Relaxed surfaces of Fe2AlCo2 (R-3m)

Miller indices refer to the conventional cell with roughly a = 4.0 Å, c = 24.8 Å. A slab's termination, or an adsorbate's site, needn't be the most stable one. Unless it was free, the lattice is the bulk crystal's, which may come from another functional.

A (1 0 -1 10) slab (12 Al, 24 Co and 24 Fe atoms, net moment 99.6 μB), relaxed in r2SCAN:
60
Lattice="4.0025 0 0 0 14.208 0 0 0 24.2952" pbc="T T F"
Fe 0 5.871 6.974
Al 2.001 10.146 6.994
Co 0 0.169 7.114
Al 2.001 1.588 7.059
Co 0 3.013 7.127
Fe 2.001 7.339 7.139
Co 0 11.554 7.098
Fe 2.001 4.4 7.221
Co 0 8.67 7.221
Fe 2.001 12.947 7.196
Co 2.001 0.168 9.103
Fe 0 1.567 9.108
Co 2.001 2.983 9.128
Al 0 4.405 9.141
Co 2.001 5.861 9.087
Fe 2.001 8.695 9.112
Fe 0 10.149 9.089
Al 0 12.97 9.095
Fe 0 7.229 9.15
Co 2.001 11.5 9.153
Al 2.001 1.578 11.112
Co 0 2.984 11.123
Fe 2.001 4.392 11.142
Co 0 5.812 11.143
Co 0 8.682 11.102
Fe 0 11.507 11.141
Fe 2.001 12.947 11.103
Co 0 0.111 11.172
Al 2.001 7.222 11.174
Fe 2.001 10.06 11.175
Fe 0 1.556 13.12
Al 0 4.395 13.121
Co 2.001 11.506 13.124
Fe 2.001 0.11 13.155
Co 2.001 2.935 13.193
Co 2.001 5.805 13.152
Fe 0 7.225 13.153
Co 2.001 8.633 13.172
Al 0 10.039 13.183
Fe 0 12.877 13.192
Co 0 0.117 15.142
Fe 2.001 4.388 15.145
Fe 2.001 1.468 15.206
Fe 0 2.922 15.183
Co 0 5.755 15.209
Al 2.001 7.212 15.154
Co 0 8.634 15.167
Fe 2.001 10.049 15.187
Co 0 11.448 15.192
Al 2.001 12.855 15.2
Co 2.001 2.947 17.074
Fe 0 7.216 17.074
Fe 0 12.878 17.099
Co 2.001 0.063 17.197
Fe 0 4.278 17.156
Co 2.001 8.603 17.168
Al 0 10.028 17.236
Co 2.001 11.448 17.181
Al 0 1.471 17.301
Fe 2.001 5.745 17.321

A (11-20) slab (12 Al, 24 Co and 24 Fe atoms, net moment 99.7 μB), relaxed in r2SCAN:
60
Lattice="6.9326 0 0 2.3109 8.2684 0 0 0 24.1463" pbc="T T F"
Fe 0 0 6.997
Al 6.922 2.543 6.997
Al 2.322 5.726 6.997
Fe 2.342 0.87 7.119
Co 4.633 1.591 7.127
Co 2.323 3.289 7.079
Fe 4.622 4.134 7.135
Co 6.92 4.98 7.079
Co 4.61 6.678 7.127
Fe 6.902 7.399 7.119
Fe 1.155 4.134 9.044
Fe 3.466 0 9.059
Fe 5.792 0.868 9.065
Co 1.15 1.616 9.053
Al 3.463 2.517 9.088
Co 5.783 3.318 9.063
Co 3.461 4.95 9.063
Al 5.781 5.751 9.088
Co 8.094 6.652 9.053
Fe 3.452 7.4 9.065
Fe 0 0 11.079
Fe 2.308 0.872 11.071
Co 4.627 1.607 11.073
Al 6.936 2.519 11.076
Co 2.309 3.323 11.071
Fe 4.622 4.134 11.073
Co 6.934 4.946 11.071
Al 2.308 5.749 11.076
Co 4.616 6.662 11.073
Fe 6.936 7.397 11.071
Fe 3.466 0 13.067
Fe 5.774 0.872 13.075
Co 1.161 1.607 13.074
Al 3.47 2.519 13.07
Co 5.775 3.323 13.075
Fe 1.155 4.134 13.074
Co 3.468 4.946 13.075
Al 5.774 5.749 13.07
Co 8.083 6.662 13.074
Fe 3.47 7.397 13.075
Fe 0 0 15.087
Fe 2.325 0.868 15.081
Co 4.616 1.616 15.094
Al 6.929 2.517 15.058
Co 2.316 3.318 15.084
Fe 4.622 4.134 15.102
Co 6.927 4.95 15.084
Al 2.314 5.751 15.058
Co 4.627 6.652 15.094
Fe 6.918 7.4 15.081
Fe 5.808 0.87 17.027
Co 1.167 1.591 17.02
Fe 1.155 4.134 17.011
Co 8.076 6.678 17.02
Fe 3.436 7.399 17.027
Fe 3.466 0 17.149
Al 3.456 2.543 17.149
Co 5.79 3.289 17.067
Co 3.454 4.98 17.067
Al 5.788 5.726 17.149

A (0001) slab (4 Al, 8 Co and 8 Fe atoms, net moment 32 μB), relaxed in r2SCAN with the first 8 atoms held:
20
Lattice="4.0025 0 0 -2.0013 3.4663 0 0 0 29.7689" pbc="T T F"
Co 0 0 12.002
Fe 0 2.311 12.816
Co 2.001 1.155 13.629
Al 0 0 14.431
Co 0 2.311 15.338
Fe 2.001 1.155 16.081
Fe 0 0 16.95
Fe 0 2.311 17.819
Co 0 0 7.277
Fe 0 2.311 7.885
Fe 2.001 1.155 8.564
Fe 0 0 9.565
Co 0 2.311 10.3
Al 2.001 1.155 11.182
Co 2.001 1.155 18.548
Al 0 0 19.463
Co 0 2.311 20.235
Fe 2.001 1.155 21.18
Co 0 0 21.826
Al 0 2.311 22.623

A (10-17) slab (10 Al, 20 Co and 20 Fe atoms, net moment 83.1 μB), relaxed in r2SCAN with the first 18 atoms held:
50
Lattice="4.0025 0 0 -2.0013 11.5664 0 0 0 26.3115" pbc="T T F"
Co 2.001 10.808 11.044
Al 2.001 0.623 11.31
Co 0 2.08 11.501
Fe 2.001 3.418 11.808
Fe 0 4.848 12.026
Fe 2.001 6.277 12.244
Co 0 7.616 12.551
Al 2.001 9.073 12.742
Co 0 10.453 13.008
Fe 0 0.276 13.265
Co 2.001 1.666 13.522
Al 0 3.047 13.788
Co 2.001 4.504 13.979
Fe 0 5.842 14.286
Fe 2.001 7.272 14.504
Fe 0 8.701 14.722
Co 2.001 10.039 15.029
Al 0 11.496 15.22
Fe 0 0.097 7.182
Fe 2.001 1.569 7.362
Co 0 2.797 7.682
Al 2.001 4.281 7.704
Co 0 5.613 8.061
Fe 2.001 6.956 8.399
Co 0 8.356 8.557
Al 2.001 9.728 8.826
Co 0 11.225 8.874
Fe 0 1 9.348
Fe 2.001 2.452 9.542
Fe 0 3.883 9.782
Co 2.001 5.192 10.077
Al 0 6.649 10.274
Co 2.001 8.023 10.535
Fe 0 9.422 10.765
Co 0 1.324 15.494
Fe 2.001 2.713 15.743
Co 0 4.08 16.008
Al 2.001 5.469 16.261
Co 0 6.92 16.453
Fe 2.001 8.243 16.756
Fe 0 9.699 16.994
Fe 2.001 11.194 17.254
Co 2.001 0.934 17.441
Al 0 2.286 17.804
Co 2.001 3.717 17.94
Fe 0 5.117 18.129
Co 2.001 6.504 18.475
Al 0 7.862 18.789
Co 2.001 9.378 18.792
Fe 0 10.766 19.06

A (10-17) slab (20 Al, 40 Co and 40 Fe atoms, net moment 165.7 μB), relaxed in r2SCAN:
100
Lattice="4.0025 0 0 0 23.1328 0 0 0 26.5296" pbc="T T F"
Fe 0 0.132 7.198
Fe 2.001 1.611 7.379
Fe 0 12.884 7.458
Co 0 2.833 7.706
Al 2.001 4.322 7.733
Co 2.001 14.274 7.726
Al 0 15.782 7.716
Co 2.001 17.14 8.038
Co 0 5.65 8.093
Fe 2.001 7.022 8.421
Fe 0 18.501 8.387
Co 2.001 19.904 8.537
Co 0 8.409 8.615
Al 2.001 9.826 8.724
Al 0 21.289 8.8
Co 2.001 22.802 8.861
Co 0 11.163 9.089
Fe 2.001 12.467 9.264
Fe 0 1.024 9.356
Fe 0 13.959 9.52
Fe 2.001 2.484 9.562
Fe 0 3.913 9.811
Fe 2.001 15.411 9.763
Co 2.001 5.221 10.102
Co 0 16.735 10.061
Al 2.001 18.192 10.247
Al 0 6.666 10.307
Co 2.001 8.051 10.546
Co 0 19.578 10.515
Fe 2.001 20.982 10.744
Fe 0 9.407 10.807
Co 2.001 10.785 11.04
Co 0 22.369 11.016
Al 2.001 0.624 11.277
Al 0 12.171 11.308
Co 0 2.09 11.524
Co 2.001 13.622 11.47
Fe 2.001 3.436 11.846
Fe 0 14.966 11.789
Fe 2.001 16.405 12.013
Fe 0 4.868 12.064
Fe 0 17.829 12.223
Fe 2.001 6.294 12.272
Co 2.001 19.176 12.518
Co 0 7.63 12.582
Al 0 20.639 12.725
Al 2.001 9.088 12.774
Co 0 10.458 13.024
Co 2.001 22.024 12.992
Fe 0 0.276 13.265
Fe 2.001 11.843 13.265
Co 2.001 1.661 13.538
Co 0 13.227 13.505
Al 0 3.046 13.805
Al 2.001 14.598 13.755
Co 0 16.055 13.948
Co 2.001 4.509 14.011
Fe 0 5.857 14.306
Fe 2.001 17.391 14.258
Fe 2.001 7.281 14.517
Fe 0 18.818 14.466
Fe 0 8.72 14.741
Fe 2.001 20.249 14.683
Co 0 21.596 15.005
Co 2.001 10.064 15.059
Al 0 11.515 15.222
Al 2.001 23.062 15.252
Co 0 1.317 15.514
Co 2.001 12.9 15.489
Fe 0 14.278 15.722
Fe 2.001 2.704 15.785
Co 0 4.108 16.015
Co 2.001 15.635 15.984
Al 0 17.02 16.223
Al 2.001 5.493 16.282
Co 2.001 18.465 16.428
Co 0 6.951 16.469
Fe 0 19.773 16.719
Fe 2.001 8.274 16.767
Fe 0 9.726 17.01
Fe 2.001 21.201 16.968
Fe 0 22.661 17.174
Fe 2.001 11.219 17.266
Co 0 12.523 17.44
Co 2.001 0.884 17.669
Al 0 2.397 17.73
Al 2.001 13.86 17.805
Co 0 15.277 17.914
Co 2.001 3.782 17.992
Fe 0 5.185 18.143
Fe 2.001 16.664 18.108
Co 0 18.035 18.436
Co 2.001 6.546 18.491
Al 0 7.904 18.814
Co 2.001 9.412 18.803
Al 2.001 19.363 18.796
Co 0 20.852 18.824
Fe 0 10.802 19.072
Fe 2.001 22.075 19.151
Fe 0 0.421 19.331
